Relaxed structures: P63/mmc Hf3Al3C5(0001) on I-42d MgSiAs2(100)

13 cells of Hf3Al3C5(0001) on 2 of MgSiAs2(100), with [2-750] along [010]; the film is strained by +3.2% and −1.2% in the plane and −0.4% along its normal. The learned potential PET-MAD placed the film on the substrate, for up to three pairs of terminations. DFT then relaxed up to 6 Å on each side of the interface, with the rest of the substrate held and the rest of the film rigid, and the same atoms of each slab alone.

The interface (39 Al, 64 As, 65 C, 39 Hf, 32 Mg and 32 Si atoms), relaxed in r2SCAN+rVV10:
271
Lattice="-11.8016 0 0 -5.9008 -10.6697 0 0 0 50.4" pbc="T T F"
Si -12.526 -4.29 6.732
Si -6.625 -4.29 6.732
As -15.646 -9.112 8.215
As -9.745 -9.112 8.215
As -12.595 -6.031 8.224
As -6.694 -6.031 8.224
Mg -11.393 -0.286 8.332
Mg -5.493 -0.286 8.332
As -10.845 -4.222 8.441
As -4.944 -4.222 8.441
As -7.612 -1.64 8.516
As -1.711 -1.64 8.516
Si -14.75 -10.617 9.767
Si -8.849 -10.617 9.767
Mg -11.616 -8.06 9.764
Mg -5.715 -8.06 9.764
Mg -14.696 -5.394 9.764
Mg -8.795 -5.394 9.764
Si -11.929 -2.713 9.954
Si -6.028 -2.713 9.954
As -10.355 -1.327 11.071
As -4.454 -1.327 11.071
As -13.451 -9.322 11.29
As -7.55 -9.322 11.29
As -13.145 -4.052 11.406
As -7.244 -4.052 11.406
As -10.311 -6.659 11.527
As -4.41 -6.659 11.527
Si -14.752 -8.002 12.801
Si -8.851 -8.002 12.801
Si -11.802 -5.335 12.801
Si -5.901 -5.335 12.801
Mg -8.851 -2.667 12.801
Mg -2.95 -2.667 12.801
Mg -5.901 0 12.801
Mg 0 0 12.801
As -13.277 -6.669 14.063
As -7.376 -6.669 14.063
As -16.015 -9.336 14.276
As -10.114 -9.336 14.276
As -10.539 -4.001 14.276
As -4.638 -4.001 14.276
As -7.376 -1.334 14.489
As -1.475 -1.334 14.489
Mg -11.802 -8.002 15.751
Mg -5.901 -8.002 15.751
Mg -8.851 -5.335 15.751
Mg -2.95 -5.335 15.751
Si -11.802 -2.667 15.751
Si -5.901 -2.667 15.751
Si -8.851 0 15.751
Si -2.95 0 15.751
As -10.326 -1.334 17.014
As -4.426 -1.334 17.014
As -13.49 -9.336 17.226
As -7.589 -9.336 17.226
As -13.064 -4.001 17.226
As -7.163 -4.001 17.226
As -10.326 -6.669 17.439
As -4.426 -6.669 17.439
Si -14.752 -8.002 18.702
Si -8.851 -8.002 18.702
Si -11.802 -5.335 18.702
Si -5.901 -5.335 18.702
Mg -8.851 -2.667 18.702
Mg -2.95 -2.667 18.702
Mg -5.901 0 18.702
Mg 0 0 18.702
As -13.277 -6.669 19.964
As -7.376 -6.669 19.964
As -16.015 -9.336 20.177
As -10.114 -9.336 20.177
As -10.539 -4.001 20.177
As -4.638 -4.001 20.177
As -7.376 -1.334 20.39
As -1.475 -1.334 20.39
Mg -11.802 -8.002 21.652
Mg -5.901 -8.002 21.652
Mg -8.851 -5.335 21.652
Mg -2.95 -5.335 21.652
Si -11.802 -2.667 21.652
Si -5.901 -2.667 21.652
Si -8.851 0 21.652
Si -2.95 0 21.652
As -10.326 -1.334 22.914
As -4.426 -1.334 22.914
As -13.49 -9.336 23.127
As -7.589 -9.336 23.127
As -13.064 -4.001 23.127
As -7.163 -4.001 23.127
As -10.326 -6.669 23.34
As -4.426 -6.669 23.34
Si -14.752 -8.002 24.602
Si -8.851 -8.002 24.602
Si -11.802 -5.335 24.602
Si -5.901 -5.335 24.602
Mg -8.851 -2.667 24.602
Mg -2.95 -2.667 24.602
Mg -5.901 0 24.602
Mg 0 0 24.602
As -13.281 -6.719 25.881
As -7.369 -6.666 25.893
As -10.098 -9.387 26.016
As -10.542 -3.936 26.039
As -16.013 -9.337 26.072
As -4.542 -4.089 26.108
As -7.304 -1.44 26.185
As -1.468 -1.353 26.386
Si -8.892 -0.19 27.383
Mg -11.936 -8.311 27.471
Mg -8.635 -5.038 27.527
Si -5.825 -2.715 27.548
Si -8.899 -10.651 27.571
Mg -5.933 -8.058 27.622
Si -11.791 -2.749 27.643
Mg -14.748 -5.541 27.714
As -10.749 -6.264 28.594
As -4.518 -1.205 28.824
As -10.465 -1.191 28.853
As -13.358 -9.976 29.058
As -7.975 -9.016 29.103
As -12.557 -4.584 29.085
As -6.806 -4.09 29.128
As -4.373 -7.021 29.47
Mg -8.134 -1.968 29.744
Si -9.577 -7.585 30.093
Si -15.095 -8.917 30.15
Mg -3.15 -2.39 30.618
Al -8.058 -9.2 31.683
Al -12.285 -4.808 31.675
Al -6.713 -3.379 31.707
Al -5.892 -6.594 31.785
C -9.506 -7.653 31.897
Al -9.063 -5.572 31.927
Al -10.018 -2.438 31.904
Al -7.662 -0.003 31.854
Al -16.918 -9.854 32.011
C -14.98 -9.228 31.967
Al -11.498 -8.158 31.965
Al -14.524 -7.162 31.969
C -8.114 -1.913 31.987
Al -4.642 -0.727 31.969
C -12.694 -6.698 32.134
C -7.22 -5.217 32.148
C -10.461 -4.301 32.131
C -13.667 -3.465 32.146
C -4.931 -2.676 32.131
C -2.74 -0.337 32.115
C -11.815 -10.013 32.2
C -6.369 -8.445 32.182
C -4.14 -5.987 32.322
Al -1.268 -1.598 32.266
C -11.27 -1.042 32.259
Al -3.688 -4.165 32.39
Al -8.148 -1.919 34.022
Al -11.823 -10.065 34.134
Al -14.982 -9.258 34.087
Al -6.389 -8.433 34.111
Al -9.502 -7.648 34.059
Al -12.703 -6.742 34.094
Al -7.235 -5.19 34.085
Al -10.468 -4.349 34.079
Al -13.57 -3.544 34.132
Al -5.046 -2.652 34.107
Al -2.765 -0.223 34.096
Al -4.138 -6.072 34.219
Al -11.272 -1.057 34.181
C -13.644 -10.636 34.912
C -8.196 -8.995 34.948
C -11.33 -8.146 34.913
C -9.085 -5.745 34.912
C -3.638 -4.071 34.918
C -1.356 -1.604 34.936
C -16.777 -9.797 34.957
C -14.518 -7.384 34.955
C -5.923 -6.55 35.041
C -12.253 -4.88 35
C -6.815 -3.245 34.967
C -9.954 -2.439 34.979
C -4.555 -0.775 34.98
Hf -6.797 -10.34 36.376
Hf -9.974 -9.518 36.389
Hf -13.151 -8.684 36.378
Hf -4.538 -7.897 36.407
Hf -7.708 -7.052 36.386
Hf -10.878 -6.234 36.373
Hf -14.055 -5.412 36.4
Hf -5.444 -4.59 36.39
Hf -8.607 -3.766 36.362
Hf -11.776 -2.961 36.392
Hf -3.166 -2.125 36.378
Hf -6.347 -1.312 36.381
Hf -9.501 -0.497 36.391
C -11.796 -10.076 37.649
C -14.973 -9.255 37.649
C -6.349 -8.435 37.649
C -9.527 -7.614 37.649
C -12.704 -6.793 37.649
C -4.08 -5.973 37.649
C -7.257 -5.152 37.649
C -10.434 -4.331 37.649
C -13.612 -3.51 37.649
C -4.987 -2.689 37.649
C -8.165 -1.869 37.649
C -11.342 -1.048 37.649
C -2.718 -0.227 37.649
Hf -13.613 -10.624 39.002
Hf -16.791 -9.803 39.002
Hf -8.166 -8.982 39.002
Hf -11.344 -8.161 39.002
Hf -14.521 -7.341 39.002
Hf -5.897 -6.52 39.002
Hf -9.074 -5.699 39.002
Hf -12.252 -4.878 39.002
Hf -3.627 -4.058 39.002
Hf -6.805 -3.237 39.002
Hf -9.982 -2.416 39.002
Hf -1.358 -1.595 39.002
Hf -4.535 -0.775 39.002
C -6.808 -10.349 40.365
C -9.986 -9.529 40.365
C -13.163 -8.708 40.365
C -4.539 -7.887 40.365
C -7.716 -7.066 40.365
C -10.893 -6.246 40.365
C -14.071 -5.425 40.365
C -5.447 -4.604 40.365
C -8.624 -3.783 40.365
C -11.801 -2.963 40.365
C -3.177 -2.142 40.365
C -6.354 -1.321 40.365
C -9.532 -0.5 40.365
Hf -11.813 -10.088 41.544
Hf -14.991 -9.268 41.544
Hf -6.366 -8.447 41.544
Hf -9.544 -7.626 41.544
Hf -12.721 -6.806 41.544
Hf -4.097 -5.985 41.544
Hf -7.274 -5.164 41.544
Hf -10.452 -4.343 41.544
Hf -13.629 -3.523 41.544
Hf -5.005 -2.702 41.544
Hf -8.182 -1.881 41.544
Hf -11.359 -1.06 41.544
Hf -2.735 -0.24 41.544
C -13.595 -10.603 43.254
C -16.772 -9.782 43.254
C -8.148 -8.961 43.254
C -11.325 -8.141 43.254
C -14.502 -7.32 43.254
C -5.878 -6.499 43.254
C -9.055 -5.679 43.254
C -12.233 -4.858 43.254
C -3.608 -4.037 43.254
C -6.786 -3.216 43.254
C -9.963 -2.396 43.254
C -1.339 -1.575 43.254
C -4.516 -0.754 43.254
Al -6.802 -10.344 43.733
Al -9.979 -9.524 43.733
Al -13.157 -8.703 43.733
Al -4.532 -7.882 43.733
Al -7.71 -7.061 43.733
Al -10.887 -6.24 43.733
Al -14.064 -5.42 43.733
Al -5.44 -4.599 43.733
Al -8.617 -3.778 43.733
Al -11.795 -2.958 43.733
Al -3.171 -2.137 43.733
Al -6.348 -1.316 43.733
Al -9.525 -0.495 43.733

The strained slab of P63/mmc Hf3Al3C5(0001) alone (39 Al, 65 C and 39 Hf atoms), relaxed in r2SCAN+rVV10:
143
Lattice="-11.8016 0 0 -5.9008 -10.6697 0 0 0 25.6" pbc="T T F"
Al -16.784 -9.906 6.891
Al -8.159 -9.085 6.891
Al -11.337 -8.264 6.891
Al -14.514 -7.444 6.891
Al -5.89 -6.623 6.891
Al -9.067 -5.803 6.891
Al -12.245 -4.982 6.891
Al -3.621 -4.161 6.891
Al -6.798 -3.34 6.891
Al -9.976 -2.52 6.891
Al -1.351 -1.699 6.891
Al -4.528 -0.878 6.891
Al -7.705 -0.057 6.891
C -11.764 -10.148 7.091
C -14.942 -9.327 7.091
C -6.318 -8.506 7.091
C -9.495 -7.686 7.091
C -12.672 -6.865 7.091
C -4.048 -6.044 7.091
C -7.226 -5.223 7.091
C -10.403 -4.403 7.091
C -13.58 -3.582 7.091
C -4.956 -2.761 7.091
C -8.134 -1.941 7.091
C -11.311 -1.12 7.091
C -2.687 -0.299 7.091
Al -11.776 -10.161 9.056
Al -14.953 -9.34 9.056
Al -6.329 -8.52 9.056
Al -9.506 -7.699 9.056
Al -12.684 -6.878 9.056
Al -4.059 -6.057 9.056
Al -7.237 -5.237 9.056
Al -10.414 -4.416 9.056
Al -13.592 -3.595 9.056
Al -4.967 -2.775 9.056
Al -8.145 -1.954 9.056
Al -11.322 -1.133 9.056
Al -2.698 -0.312 9.056
C -16.767 -9.883 9.947
C -8.143 -9.062 9.947
C -11.32 -8.241 9.947
C -14.497 -7.42 9.947
C -5.873 -6.6 9.947
C -9.05 -5.779 9.947
C -12.228 -4.958 9.947
C -3.603 -4.138 9.947
C -6.781 -3.317 9.947
C -9.958 -2.496 9.947
C -1.334 -1.675 9.947
C -4.511 -0.855 9.947
C -7.689 -0.034 9.947
Hf -6.769 -10.407 11.341
Hf -9.947 -9.586 11.341
Hf -13.124 -8.765 11.341
Hf -4.5 -7.944 11.341
Hf -7.677 -7.124 11.341
Hf -10.854 -6.303 11.341
Hf -14.032 -5.482 11.341
Hf -5.407 -4.662 11.341
Hf -8.585 -3.841 11.341
Hf -11.762 -3.02 11.341
Hf -3.138 -2.199 11.341
Hf -6.315 -1.379 11.341
Hf -9.493 -0.558 11.341
C -11.769 -10.145 12.622
C -14.946 -9.324 12.622
C -6.322 -8.503 12.622
C -9.499 -7.683 12.622
C -12.677 -6.862 12.622
C -4.052 -6.041 12.622
C -7.23 -5.22 12.622
C -10.407 -4.4 12.622
C -13.584 -3.579 12.622
C -4.96 -2.758 12.622
C -8.137 -1.937 12.622
C -11.315 -1.117 12.622
C -2.69 -0.296 12.622
Hf -16.764 -9.871 13.975
Hf -8.139 -9.051 13.975
Hf -11.317 -8.23 13.975
Hf -14.494 -7.409 13.975
Hf -5.87 -6.588 13.975
Hf -9.047 -5.768 13.975
Hf -12.224 -4.947 13.975
Hf -3.6 -4.126 13.975
Hf -6.777 -3.306 13.975
Hf -9.955 -2.485 13.975
Hf -1.331 -1.664 13.975
Hf -4.508 -0.843 13.975
Hf -7.685 -0.023 13.975
C -6.781 -10.418 15.338
C -9.958 -9.597 15.338
C -13.136 -8.776 15.338
C -4.511 -7.956 15.338
C -7.689 -7.135 15.338
C -10.866 -6.314 15.338
C -14.044 -5.493 15.338
C -5.419 -4.673 15.338
C -8.597 -3.852 15.338
C -11.774 -3.031 15.338
C -3.15 -2.21 15.338
C -6.327 -1.39 15.338
C -9.505 -0.569 15.338
Hf -11.786 -10.157 16.517
Hf -14.963 -9.336 16.517
Hf -6.339 -8.516 16.517
Hf -9.516 -7.695 16.517
Hf -12.694 -6.874 16.517
Hf -4.069 -6.053 16.517
Hf -7.247 -5.233 16.517
Hf -10.424 -4.412 16.517
Hf -13.602 -3.591 16.517
Hf -4.977 -2.77 16.517
Hf -8.155 -1.95 16.517
Hf -11.332 -1.129 16.517
Hf -2.708 -0.308 16.517
C -16.744 -9.851 18.227
C -8.12 -9.03 18.227
C -11.298 -8.209 18.227
C -14.475 -7.389 18.227
C -5.851 -6.568 18.227
C -9.028 -5.747 18.227
C -12.205 -4.926 18.227
C -3.581 -4.106 18.227
C -6.758 -3.285 18.227
C -9.936 -2.464 18.227
C -1.312 -1.643 18.227
C -4.489 -0.823 18.227
C -7.666 -0.002 18.227
Al -6.775 -10.413 18.706
Al -9.952 -9.592 18.706
Al -13.129 -8.771 18.706
Al -4.505 -7.951 18.706
Al -7.682 -7.13 18.706
Al -10.86 -6.309 18.706
Al -14.037 -5.488 18.706
Al -5.413 -4.668 18.706
Al -8.59 -3.847 18.706
Al -11.768 -3.026 18.706
Al -3.143 -2.205 18.706
Al -6.321 -1.385 18.706
Al -9.498 -0.564 18.706
